Relaxed point defects in Sc2GeTe4 (C2/m)

Each is one defect in a periodic cell, named by the atoms that it adds and removes. Nearby atoms may have rearranged, and its site needn't be the most stable one. Unless it was free, the lattice is the bulk crystal's, which may come from another functional.

One Te vacancy (Ge8Sc16Te31, charge +2), relaxed in r2SCAN+rVV10:
55
Lattice="1.2335 8.2761 -7.031 1.2335 -8.2761 -7.031 -14.0759 0 -0.0343" pbc="T T T"
Te -6.58 -0.001 -13.18
Sc -1.421 0 -12.268
Te -3.247 -2.081 -11.457
Te -3.246 2.078 -11.457
Te -0.082 -4.166 -9.688
Te -7.252 -1.994 -9.69
Te -0.078 0.002 -9.673
Te -7.254 1.997 -9.692
Te -0.082 4.168 -9.689
Sc -9.026 -4.113 -8.877
Sc -1.896 -2.096 -8.877
Sc -1.897 2.095 -8.877
Sc -9.029 4.112 -8.876
Sc -8.947 0.001 -8.537
Te -3.871 -0.002 -7.97
Te -3.908 -4.144 -7.928
Te -10.93 -2.03 -7.9
Te -10.932 2.027 -7.898
Te -3.906 4.143 -7.928
Te -10.925 -6.218 -7.829
Te -10.925 6.213 -7.825
Ge -5.766 -6.204 -7.053
Ge 1.2 -4.145 -7.059
Ge -5.707 -2.013 -7.062
Ge -5.702 2.013 -7.063
Ge 1.196 4.149 -7.064
Ge -5.769 6.207 -7.052
Ge 1.191 0.001 -7.02
Te -0.683 -6.206 -6.192
Te -7.683 -4.053 -6.238
Te -0.703 -2.073 -6.213
Te -0.703 2.072 -6.213
Te -7.682 4.05 -6.241
Te -0.684 6.205 -6.19
Te -7.672 -0.001 -6.042
Sc -9.47 -5.981 -5.348
Sc -2.654 -4.131 -5.275
Sc -2.652 0 -5.324
Sc -2.653 4.133 -5.274
Sc -9.469 5.978 -5.345
Sc -9.705 -2.055 -5.201
Sc -9.705 2.053 -5.2
Te -11.52 -4.206 -4.452
Te -4.466 -2.06 -4.439
Te -11.55 -0.003 -4.395
Te -4.465 2.056 -4.44
Te -11.517 4.2 -4.45
Te -1.317 0.003 -2.66
Te -8.41 -2.088 -2.619
Te -8.41 2.086 -2.618
Sc -3.165 -2.078 -1.8
Sc -10.23 -0.002 -1.796
Sc -3.165 2.079 -1.802
Te -5.12 -0.001 -0.865
Ge -0.141 0.004 -0.216

One Te vacancy (Ge8Sc16Te31, charge -2, atomic moments summing to 1.1 μB), relaxed in r2SCAN+rVV10:
55
Lattice="1.2335 8.2761 -7.031 1.2335 -8.2761 -7.031 -14.0759 0 -0.0343" pbc="T T T"
Ge -6.594 -0.126 -13.302
Sc -1.412 -0.046 -12.284
Sc -8.369 2.037 -12.327
Te -3.209 -2.091 -11.456
Te -10.197 -0.042 -11.508
Te -3.196 2.038 -11.469
Te -0.056 -4.196 -9.68
Te -7.099 -2.08 -9.706
Te -0.054 -0.011 -9.685
Te -7.088 2.021 -9.717
Te -0.089 4.125 -9.679
Sc -8.947 -4.142 -8.884
Sc -1.91 -2.115 -8.885
Sc -8.944 -0.031 -8.87
Sc -8.886 4.136 -8.871
Sc -1.933 2.059 -8.838
Sc -1.954 6.176 -8.815
Te -10.86 -6.249 -7.924
Te -3.81 -4.151 -7.906
Te -10.877 -2.094 -7.908
Te -3.832 -0.025 -7.891
Te -10.887 2.046 -7.947
Te -3.827 4.111 -7.901
Te -10.889 6.175 -7.938
Ge -12.823 -4.157 -7.083
Ge -5.713 -2.171 -7.08
Ge 1.245 0.005 -7.091
Ge -5.733 2.135 -7.055
Ge -12.815 4.128 -7.111
Ge -6.072 -6.671 -7.009
Te -0.632 -6.23 -6.182
Te -7.685 -4.188 -6.249
Te -0.63 -2.097 -6.197
Te -7.685 -0.034 -6.243
Te -0.637 2.045 -6.195
Te -7.689 4.115 -6.225
Te -0.639 6.179 -6.2
Sc -2.613 -4.166 -5.279
Sc -2.58 -0.024 -5.269
Sc -9.591 2.053 -5.32
Sc -2.64 4.147 -5.258
Sc -9.584 6.16 -5.314
Sc -9.595 -2.094 -5.225
Te -11.446 -4.187 -4.454
Te -4.423 -2.087 -4.452
Te -11.469 -0.024 -4.475
Te -11.457 4.099 -4.467
Te -4.42 2.035 -4.441
Te -8.329 -2.067 -2.622
Te -1.334 -0.036 -2.624
Te -8.342 2.057 -2.647
Sc -10.175 -0.032 -1.9
Sc -3.178 2.026 -1.769
Te -5.06 -0.036 -0.861
Ge -14.052 -0.022 -0.055

One Te vacancy (Ge8Sc16Te31, charge -1, atomic moments summing to 0.6 μB), relaxed in r2SCAN+rVV10:
55
Lattice="1.2335 8.2761 -7.031 1.2335 -8.2761 -7.031 -14.0759 0 -0.0343" pbc="T T T"
Sc -1.417 -0.03 -12.272
Te -10.046 -0.013 -11.558
Te -3.216 -2.086 -11.474
Te -3.217 2.028 -11.474
Te -0.013 -4.16 -9.692
Te -7.095 -2.059 -9.72
Te -0.053 -0.02 -9.698
Te -7.102 2.081 -9.696
Te -0.074 4.106 -9.688
Sc -1.924 -2.119 -8.893
Sc -8.933 -0.012 -8.863
Sc -1.939 2.05 -8.854
Sc -1.886 -6.193 -8.807
Sc -8.946 -4.107 -8.841
Sc -8.961 4.11 -8.767
Sc -1.922 6.144 -8.85
Te -3.821 -4.167 -7.916
Te -10.87 -2.059 -7.872
Te -3.838 -0.038 -7.896
Te -10.91 2.033 -7.938
Te -3.831 4.111 -7.909
Te -10.939 6.171 -7.928
Te -10.846 -6.193 -7.837
Ge -5.995 -6.925 -7.149
Ge 1.19 -4.1 -7.062
Ge -5.713 -2.171 -7.099
Ge 1.19 0.001 -7.126
Ge 1.229 4.145 -7.067
Ge -12.839 8.272 -7.065
Ge -5.672 2.124 -7.046
Ge -7.458 7.5 -6.83
Te -0.618 -6.208 -6.165
Te -7.711 -4.137 -6.172
Te -0.661 -2.084 -6.204
Te -7.679 -0.038 -6.209
Te -0.658 2.042 -6.199
Te -7.683 4.016 -6.165
Te -0.646 6.196 -6.21
Sc -9.548 6.093 -5.351
Sc -2.642 -4.178 -5.279
Sc -2.597 -0.014 -5.26
Sc -9.625 2.034 -5.307
Sc -2.642 4.152 -5.271
Sc -9.706 -5.983 -5.175
Sc -9.586 -2.025 -5.226
Te -11.522 -0.03 -4.493
Te -11.511 -4.047 -4.368
Te -4.434 -2.086 -4.449
Te -4.42 2.047 -4.43
Te -11.447 4.11 -4.45
Te -1.32 -0.03 -2.619
Te -8.384 2.064 -2.629
Te -8.324 -1.99 -2.305
Sc -10.345 0.059 -1.949
Te -4.985 -0.003 -0.903

One Te vacancy (Ge8Sc16Te31, charge -3, atomic moments summing to 0.6 μB), relaxed in r2SCAN+rVV10:
55
Lattice="1.2335 8.2761 -7.031 1.2335 -8.2761 -7.031 -14.0759 0 -0.0343" pbc="T T T"
Ge -6.696 -0.055 -13.341
Sc -1.408 -0.045 -12.282
Sc -8.307 1.975 -12.342
Te -10.219 -0.032 -11.492
Te -3.185 2.039 -11.459
Te -3.197 -2.098 -11.449
Te -0.06 -4.203 -9.668
Te -7.103 -2.073 -9.703
Te -0.061 -0.018 -9.68
Te -7.09 2.024 -9.674
Te -0.102 4.131 -9.671
Sc -8.94 -4.147 -8.909
Sc -1.91 -2.117 -8.875
Sc -8.945 -0.031 -8.86
Sc -8.877 4.137 -8.882
Sc -1.932 2.05 -8.839
Te -10.895 2.043 -7.955
Te -10.907 6.168 -7.97
Te -10.851 -6.256 -7.931
Te -3.809 -4.152 -7.899
Te -10.881 -2.106 -7.928
Te -3.828 -0.028 -7.883
Te -3.819 4.103 -7.887
Ge -12.797 -4.18 -7.061
Ge -5.732 -2.164 -7.108
Ge -12.804 -0.003 -7.072
Ge -5.764 2.163 -7.067
Ge -12.799 4.137 -7.114
Ge -12.787 8.245 -7.075
Ge -6.198 -6.664 -6.959
Te -7.684 -4.18 -6.267
Te -0.632 -6.233 -6.181
Te -0.625 -2.105 -6.19
Te -7.696 -0.038 -6.241
Te -0.633 2.037 -6.191
Te -7.694 4.126 -6.231
Te -0.636 6.174 -6.196
Sc -9.553 6.255 -5.371
Sc -2.609 -4.169 -5.271
Sc -2.573 -0.03 -5.263
Sc -9.606 2.064 -5.318
Sc -9.628 -2.105 -5.235
Sc -2.629 4.136 -5.244
Te -11.439 -4.219 -4.455
Te -11.47 -0.021 -4.472
Te -11.438 4.143 -4.49
Te -4.417 -2.09 -4.449
Te -4.412 2.027 -4.435
Te -8.306 -2.111 -2.694
Te -8.324 2.073 -2.686
Te -1.333 -0.036 -2.622
Sc -10.094 -0.056 -1.854
Sc -3.202 -2.081 -1.776
Sc -3.189 2.015 -1.764
Te -5.065 -0.036 -0.852

One Sc vacancy (Ge8Sc15Te32, charge -3), relaxed in r2SCAN+rVV10:
55
Lattice="1.2335 8.2761 -7.031 1.2335 -8.2761 -7.031 -14.0759 0 -0.0343" pbc="T T T"
Ge -11.49 -0.001 -13.854
Te -6.492 -0.003 -13.221
Sc -1.382 -0.004 -12.317
Sc -8.459 -2.049 -12.239
Sc -8.458 2.043 -12.242
Te -3.231 -2.069 -11.448
Te -10.28 -0.003 -11.413
Te -3.227 2.058 -11.449
Te -0.112 -4.13 -9.652
Te -7.151 -2.111 -9.715
Te -0.132 0.001 -9.656
Te -7.145 2.117 -9.72
Te -0.111 4.129 -9.65
Sc -8.93 -4.115 -8.858
Sc -8.929 4.114 -8.862
Sc -1.955 -2.078 -8.829
Sc -1.955 2.076 -8.827
Te -10.907 -6.207 -7.886
Te -3.882 -4.151 -7.885
Te -10.914 -2.083 -7.904
Te -3.886 -0.001 -7.898
Te -10.913 2.082 -7.904
Te -3.882 4.147 -7.885
Te -10.905 6.203 -7.884
Ge -5.975 -1.998 -7.202
Ge -5.977 1.988 -7.199
Ge -5.808 -6.186 -7.066
Ge -12.725 -3.995 -7.085
Ge -12.733 0.002 -7.13
Ge -12.724 3.995 -7.085
Ge -5.808 6.18 -7.066
Te -0.73 -6.23 -6.205
Te -7.716 -4.12 -6.205
Te -0.695 -2.072 -6.202
Te -0.695 2.07 -6.201
Te -7.717 4.12 -6.208
Te -0.728 6.225 -6.205
Te -7.699 -0.003 -6.101
Sc -9.646 -2.035 -5.288
Sc -9.644 2.032 -5.288
Sc -2.615 -4.167 -5.249
Sc -2.647 -0.004 -5.221
Sc -2.617 4.164 -5.25
Te -11.489 -4.118 -4.435
Te -4.446 -2.098 -4.439
Te -11.501 -0.002 -4.436
Te -4.445 2.086 -4.441
Te -11.488 4.107 -4.432
Te -1.367 0 -2.655
Te -8.379 -2.042 -2.624
Te -8.38 2.046 -2.623
Sc -3.185 -2.062 -1.833
Sc -10.217 -0.001 -1.783
Sc -3.186 2.057 -1.834
Te -5.154 -0.002 -0.879

One Sc vacancy (Ge8Sc15Te32, charge -2, atomic moments summing to 0.6 μB), relaxed in r2SCAN+rVV10:
55
Lattice="1.2335 8.2761 -7.031 1.2335 -8.2761 -7.031 -14.0759 0 -0.0343" pbc="T T T"
Ge -11.497 -0.01 -13.837
Te -6.492 0.001 -13.239
Sc -8.456 -2.047 -12.293
Sc -1.386 0.002 -12.311
Sc -8.448 2.044 -12.278
Te -3.239 -2.069 -11.449
Te -10.257 -0.005 -11.403
Te -3.24 2.069 -11.448
Te -0.112 -4.139 -9.653
Te -7.154 -2.104 -9.697
Te -0.123 -0.004 -9.657
Te -7.166 2.087 -9.688
Te -0.114 4.133 -9.649
Sc -8.979 -4.122 -8.839
Sc -1.95 -2.075 -8.83
Sc -1.949 2.067 -8.833
Sc -8.97 4.114 -8.85
Te -10.921 -6.217 -7.904
Te -3.887 -4.143 -7.89
Te -10.907 -2.081 -7.918
Te -3.887 -0.002 -7.893
Te -10.913 2.075 -7.911
Te -3.881 4.142 -7.884
Te -10.923 6.213 -7.913
Ge -5.792 -6.183 -7.064
Ge -12.716 -3.995 -7.09
Ge -5.941 -1.989 -7.132
Ge -12.769 0.007 -7.113
Ge -5.939 1.988 -7.149
Ge -12.721 3.985 -7.09
Ge -5.787 6.174 -7.071
Te -0.726 -6.221 -6.209
Te -7.724 -4.133 -6.196
Te -0.682 -2.073 -6.205
Te -0.684 2.065 -6.204
Te -7.728 4.135 -6.202
Te -0.73 6.23 -6.208
Te -7.688 0.001 -6.091
Sc -2.614 -4.171 -5.25
Sc -9.645 -2.037 -5.297
Sc -9.651 2.037 -5.295
Sc -2.645 -0.006 -5.217
Sc -2.613 4.169 -5.247
Te -11.491 -4.119 -4.445
Te -4.448 -2.096 -4.436
Te -11.499 -0.004 -4.441
Te -4.443 2.086 -4.44
Te -11.491 4.119 -4.442
Te -1.359 0 -2.654
Te -8.379 -2.064 -2.632
Te -8.376 2.069 -2.631
Sc -3.177 -2.055 -1.834
Sc -10.213 0.001 -1.802
Sc -3.178 2.051 -1.835
Te -5.16 0 -0.878

One interstitial Te atom (Ge8Sc16Te33, charge -2), loosely relaxed in r2SCAN+rVV10:
57
Lattice="1.2335 8.2761 -7.031 1.2335 -8.2761 -7.031 -14.0759 0 -0.0343" pbc="T T T"
Ge -11.703 0.31 -13.443
Te -6.492 0.01 -13.232
Sc -1.509 -0.044 -12.3
Sc -8.835 2.071 -12.179
Te -3.275 -2.113 -11.466
Te -9.954 -0.568 -11.411
Te -11.686 2.069 -11.433
Te -3.29 2.066 -11.434
Te -0.133 -4.162 -9.763
Te -7.182 2.071 -9.805
Te -7.073 -2.126 -9.67
Te -0.151 -0.033 -9.69
Te -0.145 4.172 -9.691
Sc -1.919 -2.131 -8.895
Sc -8.985 -4.139 -8.81
Sc -8.907 -0.035 -8.809
Sc -1.934 2.069 -8.849
Sc -8.912 4.167 -8.811
Te -3.946 -4.138 -7.97
Te -3.83 -0.05 -7.971
Te -3.828 4.186 -7.97
Te -10.936 -6.21 -7.919
Te -10.822 -2.032 -7.888
Te -10.855 2.067 -7.861
Te -10.823 6.165 -7.887
Ge -5.651 2.071 -7.333
Ge -5.823 -2.223 -7.155
Ge -5.827 6.366 -7.159
Ge -12.807 -0.047 -7.059
Ge -12.802 4.185 -7.059
Ge -5.818 -6.204 -7.038
Te -1.243 -6.214 -6.598
Ge -12.932 -4.452 -6.412
Te -7.724 -4.144 -6.198
Te -0.718 -2.091 -6.225
Te -7.548 0.138 -6.24
Te -0.666 2.068 -6.242
Te -7.551 4.003 -6.245
Te -0.716 6.229 -6.221
Sc -9.384 -1.796 -5.377
Sc -9.38 5.94 -5.376
Sc -2.738 -4.101 -5.268
Sc -2.614 -0.041 -5.303
Sc -9.574 2.071 -5.258
Sc -2.612 4.178 -5.303
Te -4.517 2.068 -4.671
Te -11.434 0.084 -4.462
Te -11.43 4.056 -4.461
Te -11.192 -3.567 -4.382
Te -4.503 -2.035 -4.433
Te -1.367 0.029 -2.733
Te -8.312 -2.012 -2.641
Te -8.379 2.07 -2.602
Sc -3.291 2.07 -2.192
Sc -3.149 -2.006 -1.863
Sc -10.221 0 -1.782
Te -5.183 -0.002 -0.941

One interstitial Te atom (Ge8Sc16Te33, charge -1, atomic moments summing to 0.6 μB), relaxed in r2SCAN+rVV10:
57
Lattice="1.2335 8.2761 -7.031 1.2335 -8.2761 -7.031 -14.0759 0 -0.0343" pbc="T T T"
Ge -11.672 0.275 -13.692
Te -6.511 0.018 -13.229
Sc -1.474 -0.046 -12.287
Sc -8.74 2.076 -12.226
Te -3.256 -2.099 -11.465
Te -11.457 2.082 -11.473
Te -3.255 2.069 -11.445
Te -10.148 -0.609 -11.326
Te -7.213 2.066 -9.784
Te -0.121 -4.157 -9.735
Te -7.077 -2.104 -9.666
Te -0.107 -0.015 -9.705
Te -0.11 4.157 -9.698
Sc -1.913 -2.105 -8.894
Sc -1.918 2.068 -8.863
Sc -8.969 -4.126 -8.834
Sc -8.932 -0.05 -8.788
Sc -8.93 4.181 -8.788
Te -10.936 -6.213 -7.952
Te -3.843 -0.04 -7.958
Te -3.84 4.173 -7.957
Te -3.926 -4.134 -7.941
Te -10.868 -2.081 -7.865
Te -10.856 2.066 -7.863
Te -10.864 6.215 -7.856
Ge -5.69 2.07 -7.296
Ge -5.811 -6.206 -7.052
Ge -5.813 -2.177 -7.142
Ge -12.807 -0.032 -7.056
Ge -12.801 4.17 -7.052
Ge -5.816 6.323 -7.145
Ge 1.16 -4.422 -6.653
Te -1.132 -6.208 -6.575
Te -7.753 -4.157 -6.194
Te -0.699 -2.085 -6.235
Te -7.595 0.085 -6.212
Te -0.666 2.068 -6.237
Te -7.589 4.049 -6.211
Te -0.697 6.222 -6.234
Sc -9.456 -1.897 -5.354
Sc -2.705 -4.093 -5.256
Sc -2.606 -0.034 -5.294
Sc -9.567 2.067 -5.262
Sc -2.604 4.171 -5.295
Sc -9.441 6.028 -5.35
Te -4.515 2.068 -4.645
Te -11.44 0.094 -4.456
Te -11.435 4.041 -4.457
Te -4.49 -2.042 -4.435
Te -11.407 -3.514 -4.282
Te -1.356 0.027 -2.703
Te -8.311 -2.037 -2.642
Te -8.37 2.067 -2.604
Sc -3.299 2.071 -2.157
Sc -3.146 -2.03 -1.864
Sc -10.202 -0.019 -1.806
Te -5.16 -0.003 -0.91

One interstitial Sc atom (Ge8Sc17Te32, charge +3), relaxed in r2SCAN+rVV10:
57
Lattice="1.2335 8.2761 -7.031 1.2335 -8.2761 -7.031 -14.0759 0 -0.0343" pbc="T T T"
Te -6.54 0.011 -13.263
Sc -1.422 -0.042 -12.275
Sc -8.516 2.063 -12.301
Te -10.314 -0.007 -11.473
Te -3.334 2.078 -11.457
Te -3.274 -2.086 -11.434
Te -0.148 -4.138 -9.661
Te -7.193 -2.081 -9.708
Te -0.152 -0.002 -9.671
Te -7.134 2.081 -9.682
Te -0.152 4.139 -9.673
Sc -9.061 -4.138 -8.909
Sc -9.047 -0.042 -8.868
Sc -9.049 4.138 -8.855
Sc -1.975 -2.073 -8.803
Sc -1.954 2.06 -8.839
Te -10.96 -6.21 -7.911
Te -3.927 -4.139 -7.89
Te -10.96 -2.069 -7.912
Te -3.93 0.009 -7.878
Te -10.969 2.068 -7.947
Te -3.965 4.136 -7.925
Te -10.969 6.206 -7.946
Ge -5.83 -6.264 -7.234
Ge -5.83 -2.011 -7.234
Ge 1.216 4.136 -7.087
Ge 1.151 -4.139 -7.001
Ge 1.192 0.001 -7.039
Ge -5.874 2.013 -6.873
Ge -5.874 6.26 -6.874
Te -0.731 -6.21 -6.165
Te -7.738 -4.138 -6.184
Te -0.73 -2.068 -6.165
Te -7.775 -0.012 -6.232
Te -0.742 2.068 -6.201
Te -7.773 4.137 -6.219
Te -0.743 6.207 -6.203
Sc -2.652 -4.14 -5.259
Sc -9.75 -2.067 -5.27
Sc -9.726 2.073 -5.306
Sc -9.725 6.201 -5.306
Sc -2.654 0.04 -5.244
Sc -2.642 4.137 -5.206
Te -11.557 4.136 -4.452
Te -11.559 -4.142 -4.437
Te -4.567 -2.084 -4.427
Te -11.547 0 -4.443
Te -4.507 2.079 -4.403
Sc -6.467 -4.139 -3.54
Te -8.367 -2.08 -2.652
Te -8.427 2.085 -2.678
Te -1.386 0.004 -2.64
Sc -3.188 -2.061 -1.809
Sc -10.28 0.04 -1.837
Sc -3.21 2.072 -1.772
Te -5.166 -0.012 -0.847
Ge -0.041 -0.003 -0.008

One interstitial Sc atom (Ge8Sc17Te32, charge +2, atomic moments summing to 0.6 μB), loosely relaxed in r2SCAN+rVV10:
57
Lattice="1.2335 8.2761 -7.031 1.2335 -8.2761 -7.031 -14.0759 0 -0.0343" pbc="T T T"
Te -6.538 0.004 -13.267
Sc -1.415 -0.023 -12.273
Sc -8.501 2.061 -12.305
Te -10.308 -0.006 -11.476
Te -3.332 2.039 -11.459
Te -3.274 -2.078 -11.439
Te -7.197 -2.078 -9.706
Te -0.152 0.001 -9.668
Te -7.134 2.045 -9.681
Te -0.164 4.139 -9.673
Te -0.143 -4.137 -9.648
Sc -9.066 -4.139 -8.923
Sc -9.053 -0.022 -8.869
Sc -9.007 4.136 -8.87
Sc -1.981 -2.071 -8.807
Sc -1.968 2.059 -8.835
Te -10.959 -6.202 -7.903
Te -3.934 -4.139 -7.886
Te -10.958 -2.078 -7.904
Te -3.934 0.003 -7.874
Te -10.966 2.071 -7.939
Te -3.956 4.136 -7.9
Te -10.966 6.201 -7.938
Ge -5.833 -6.263 -7.232
Ge -5.832 -2.013 -7.232
Ge 1.213 4.135 -7.087
Ge 1.157 -4.138 -6.995
Ge 1.192 0.001 -7.039
Ge -5.874 2.014 -6.877
Ge -5.872 6.26 -6.879
Te -0.736 -6.206 -6.174
Te -7.747 -4.138 -6.213
Te -0.735 -2.07 -6.174
Te -7.773 -0.005 -6.236
Te -0.743 2.075 -6.207
Te -7.766 4.137 -6.22
Te -0.743 6.201 -6.208
Sc -9.734 -2.064 -5.275
Sc -9.721 2.073 -5.306
Sc -9.72 6.2 -5.306
Sc -2.693 -4.138 -5.24
Sc -2.648 0.02 -5.242
Sc -2.638 4.137 -5.19
Te -11.563 4.136 -4.464
Te -11.541 -4.141 -4.436
Te -4.567 -2.044 -4.429
Te -11.544 -0.001 -4.445
Te -4.506 2.074 -4.407
Sc -6.467 -4.139 -3.542
Te -8.37 -2.045 -2.651
Te -8.43 2.078 -2.676
Te -1.385 0.003 -2.637
Sc -3.2 -2.059 -1.804
Sc -10.287 0.021 -1.837
Sc -3.214 2.071 -1.775
Te -5.168 -0.006 -0.843
Ge -0.042 -0.002 -0.007

One interstitial Ge atom (Ge9Sc16Te32, charge +4), relaxed in r2SCAN+rVV10:
57
Lattice="1.2335 8.2761 -7.031 1.2335 -8.2761 -7.031 -14.0759 0 -0.0343" pbc="T T T"
Te -6.46 -0.033 -13.217
Sc -8.171 2.07 -12.284
Sc -1.437 -0.082 -12.171
Te -3.284 -2.124 -11.43
Te -10.296 -0.047 -11.414
Te -3.204 2.067 -11.423
Te -0.108 -4.152 -9.723
Te -7.178 -2 -9.674
Te -7.093 2.073 -9.657
Te -0.073 -0.021 -9.623
Te -0.074 4.162 -9.623
Sc -8.948 -4.076 -8.834
Sc -1.942 -2.079 -8.834
Sc -8.948 0.076 -8.782
Sc -1.894 2.069 -8.848
Sc -8.951 4.062 -8.787
Te -10.941 -6.206 -7.969
Te -10.928 -2.006 -7.912
Te -3.901 0.003 -7.939
Te -10.938 2.066 -7.861
Te -3.902 4.136 -7.937
Te -10.932 6.141 -7.918
Te -3.842 -4.147 -7.824
Ge 1.122 -3.75 -7.35
Ge 1.124 7.889 -7.347
Ge -5.742 -2.024 -7.055
Ge -5.746 2.072 -7.066
Ge -5.743 6.163 -7.06
Ge -5.768 -6.21 -7.043
Ge 1.214 0.077 -6.959
Ge 1.215 4.058 -6.958
Te -0.855 -6.209 -6.176
Te -7.696 -4.107 -6.194
Te -0.68 -2.044 -6.166
Te -7.7 0.012 -6.18
Te -0.703 2.067 -6.16
Te -7.702 4.127 -6.188
Te -0.677 6.178 -6.166
Ge -12.354 -6.207 -5.715
Sc -9.6 -2.018 -5.284
Sc -2.694 0.004 -5.313
Sc -2.694 4.132 -5.312
Sc -9.601 6.152 -5.289
Sc -9.661 2.066 -5.2
Sc -2.67 -4.059 -5.142
Te -11.542 -4.085 -4.379
Te -4.516 -2.018 -4.397
Te -11.496 -0.023 -4.394
Te -4.489 2.066 -4.432
Te -11.494 4.155 -4.4
Te -1.341 0.022 -2.689
Te -8.408 -2.135 -2.64
Te -8.4 2.068 -2.584
Sc -3.225 2.073 -1.877
Sc -3.173 -2.058 -1.804
Sc -10.181 -0.061 -1.797
Te -5.071 0.01 -0.79

One interstitial Ge atom (Ge9Sc16Te32, charge +2), relaxed in r2SCAN+rVV10:
57
Lattice="1.2335 8.2761 -7.031 1.2335 -8.2761 -7.031 -14.0759 0 -0.0343" pbc="T T T"
Te -6.54 0.006 -13.265
Sc -8.481 -2.073 -12.322
Sc -1.405 -0.042 -12.283
Sc -8.523 2.054 -12.316
Te -3.278 -2.072 -11.45
Te -10.32 -0.019 -11.472
Te -3.287 2.067 -11.457
Te -0.143 -4.138 -9.652
Te -7.186 -2.067 -9.692
Te -0.142 -0.009 -9.673
Te -7.184 2.071 -9.686
Te -0.147 4.138 -9.663
Sc -9.051 -4.138 -8.917
Sc -9.061 -0.04 -8.856
Sc -9.058 4.136 -8.856
Sc -1.978 -2.072 -8.823
Sc -1.945 2.055 -8.825
Te -10.976 -6.193 -7.931
Te -3.926 -4.139 -7.883
Te -10.976 -2.085 -7.93
Te -3.925 0.004 -7.876
Te -10.97 2.066 -7.927
Te -3.935 4.138 -7.89
Te -10.969 6.206 -7.928
Ge -5.832 -6.244 -7.163
Ge -5.833 -2.036 -7.168
Ge 1.207 4.138 -7.063
Ge 1.167 -4.136 -7.013
Ge 1.19 -0.004 -7.035
Ge -5.863 2.039 -6.951
Ge -5.863 6.234 -6.953
Te -0.727 -6.21 -6.183
Te -7.758 -4.139 -6.213
Te -0.728 -2.067 -6.183
Te -7.773 -0.007 -6.234
Te -0.721 2.081 -6.182
Te -7.767 4.137 -6.226
Te -0.721 6.193 -6.181
Sc -2.642 -4.14 -5.253
Sc -9.754 -2.06 -5.285
Sc -2.64 0.041 -5.253
Sc -9.715 2.069 -5.289
Sc -2.65 4.137 -5.195
Te -11.555 4.135 -4.462
Te -11.556 -4.141 -4.449
Te -4.519 -2.074 -4.423
Te -11.553 0.009 -4.441
Te -4.513 2.066 -4.419
Ge -6.464 -4.134 -3.548
Te -8.414 -2.069 -2.653
Te -8.421 2.072 -2.66
Te -1.375 0.012 -2.642
Sc -3.175 -2.057 -1.793
Sc -10.296 0.041 -1.826
Sc -3.212 2.069 -1.792
Te -5.159 -0.007 -0.845
Ge -0.043 0.003 -0.004

One interstitial Ge atom (Ge9Sc16Te32, charge +3, atomic moments summing to 0.7 μB), relaxed in r2SCAN+rVV10:
57
Lattice="1.2335 8.2761 -7.031 1.2335 -8.2761 -7.031 -14.0759 0 -0.0343" pbc="T T T"
Te -6.45 -0.028 -13.219
Sc -8.196 2.071 -12.282
Sc -1.497 -0.052 -12.193
Te -3.28 -2.142 -11.424
Te -10.22 -0.067 -11.38
Te -3.285 2.068 -11.402
Te -0.106 -4.155 -9.7
Te -7.14 -2.027 -9.659
Te -0.087 -0.01 -9.649
Te -7.09 2.069 -9.647
Te -0.091 4.154 -9.649
Sc -1.911 2.069 -8.855
Sc -8.933 -4.11 -8.843
Sc -1.938 -2.068 -8.837
Sc -8.922 0.048 -8.78
Sc -8.922 4.086 -8.782
Te -10.862 -6.207 -7.972
Te -3.883 -4.126 -7.862
Te -10.921 -2.039 -7.893
Te -3.893 0.002 -7.923
Te -10.927 2.067 -7.88
Te -3.889 4.138 -7.916
Te -10.928 6.17 -7.902
Ge 1.138 -3.796 -7.316
Ge 1.14 7.934 -7.316
Ge -5.772 -6.209 -7.05
Ge -5.756 -2.038 -7.07
Ge -5.756 2.071 -7.063
Ge -5.755 6.179 -7.07
Ge 1.225 0.064 -6.981
Ge 1.222 4.071 -6.979
Te -1.012 -6.203 -6.207
Te -7.687 -4.109 -6.196
Te -0.682 -2.066 -6.166
Te -7.695 0.013 -6.164
Te -0.695 2.067 -6.18
Te -7.694 4.125 -6.167
Te -0.679 6.208 -6.167
Ge -12.422 -6.213 -5.719
Sc -9.6 -2.024 -5.258
Sc -2.67 -0.005 -5.306
Sc -2.667 4.141 -5.303
Sc -9.601 6.156 -5.267
Sc -2.734 -4.082 -5.164
Sc -9.666 2.067 -5.223
Te -4.516 -1.996 -4.39
Te -11.493 -0.017 -4.405
Te -4.466 2.065 -4.445
Te -11.494 4.148 -4.408
Te -11.468 -4.074 -4.342
Te -1.338 0.025 -2.67
Te -8.371 -2.112 -2.626
Te -8.364 2.069 -2.616
Sc -3.248 2.071 -1.871
Sc -3.17 -2.066 -1.807
Sc -10.165 -0.03 -1.808
Te -5.113 -0.012 -0.827
